Relaxed structures: AlAs/Zn0.25Mg0.75S on Ge(110)

Each layer is strained to the substrate's lattice, and an alloy is one quasirandom cell.

A superlattice of the two layers (Al32As32Mg24S32Zn8), relaxed in r2SCAN:
128
Lattice="7.9903 0 0 0 11.3 0 0 0 31.6816" pbc="T T T"
As 1.996 4.355 1.022
As 5.993 4.351 1.015
As 1.997 9.996 1.013
As 5.991 10 1.032
Al 0 0.073 1.058
Al 3.994 0.074 1.069
Al 3.995 5.727 1.057
Al 7.988 5.729 1.062
As 0 1.566 3.004
As 3.993 1.568 3.009
Al 1.996 2.99 3.037
Al 5.993 2.989 3.034
As 3.995 7.216 3.005
As 7.989 7.217 3.008
Al 1.997 8.638 3.034
Al 5.992 8.639 3.044
Al 0 0.153 5.019
Al 3.994 0.153 5.02
As 1.997 4.386 5.05
As 5.993 4.385 5.048
Al 0 5.802 5.02
Al 3.995 5.802 5.02
As 1.997 10.035 5.046
As 5.992 10.038 5.051
As 0 1.559 7.031
As 3.995 1.561 7.027
As 0 7.211 7.028
As 3.995 7.211 7.031
Al 1.997 2.976 7.053
Al 5.993 2.976 7.053
Al 1.997 8.627 7.052
Al 5.993 8.627 7.051
Al 0.001 0.153 9.041
Al 3.995 0.152 9.031
Al 0 5.8 9.032
Al 3.995 5.799 9.036
As 1.997 4.385 9.059
As 5.993 4.384 9.061
As 1.998 10.033 9.063
As 5.993 10.036 9.056
As 0.002 1.568 11.045
As 3.995 1.566 11.029
As 0.001 7.205 11.034
As 3.996 7.199 11.045
Al 2 2.985 11.074
Al 5.991 2.982 11.077
Al 2 8.619 11.071
Al 5.992 8.619 11.057
Al 0.002 0.145 13.035
Al 3.996 0.16 13.027
Al 0 5.817 13.048
As 1.997 4.392 13.098
As 5.997 4.386 13.104
Al 3.998 5.822 13.073
As 2.001 10.034 13.084
As 5.991 10.038 13.058
As 3.995 1.516 15.038
Al 2.003 2.883 15.035
Al 6.008 8.584 15.025
As 0.005 1.492 15.068
Al 5.992 2.884 15.05
As 4 7.207 15.081
As 7.987 7.179 15.058
Al 1.983 8.569 15.054
S 1.999 4.066 17.042
Mg 0.015 5.536 17.021
Mg 3.981 5.544 17.031
S 1.929 9.802 17.049
S 6.06 9.858 16.977
Mg 3.983 11.217 17.02
Zn 0.017 11.287 16.957
S 5.993 4.086 17.053
S 0 1.33 18.935
Zn 1.985 2.641 18.943
Zn 6.006 2.647 18.945
Zn 1.977 8.337 18.933
Mg 6.006 8.334 18.911
S 3.996 1.374 18.988
S 0.054 6.974 18.993
S 3.936 6.999 18.992
S 1.998 9.719 20.846
S 1.993 4.028 20.855
S 5.997 4.049 20.851
Mg 0.013 5.467 20.905
Mg 3.981 5.475 20.903
S 5.989 9.759 20.883
Mg 0.006 11.143 20.887
Mg 3.987 11.153 20.898
S 0.007 1.203 22.922
S 3.993 1.249 22.887
Mg 1.99 2.627 22.871
Mg 6.004 2.632 22.871
S 3.998 6.911 22.894
S 7.988 6.888 22.892
Mg 1.984 8.321 22.871
Mg 6.006 8.335 22.869
S 6.051 9.814 24.828
S 1.998 4.043 24.862
S 5.993 4.064 24.865
Mg 0.014 5.473 24.883
Mg 3.982 5.479 24.877
S 1.943 9.767 24.873
Zn 0.014 11.162 24.862
Mg 3.99 11.162 24.882
S 0.001 1.318 26.737
S 3.997 1.365 26.816
Zn 1.987 2.65 26.754
Zn 6.005 2.658 26.75
S 0.054 6.969 26.818
S 3.937 6.993 26.802
Zn 1.979 8.348 26.763
Mg 6.005 8.342 26.769
S 5.997 4.053 28.646
S 1.992 4.024 28.661
Mg 0.015 5.455 28.743
Mg 3.979 5.456 28.72
S 1.997 9.727 28.662
S 5.989 9.77 28.728
Mg 0.006 11.148 28.717
Mg 3.985 11.155 28.753
S 0 1.277 30.738
Mg 1.994 2.721 30.732
Mg 5.994 2.728 30.712
S 3.994 6.913 30.727
S 7.989 6.921 30.737
Mg 1.998 8.373 30.707
Mg 5.99 8.377 30.736
S 3.993 1.285 30.76
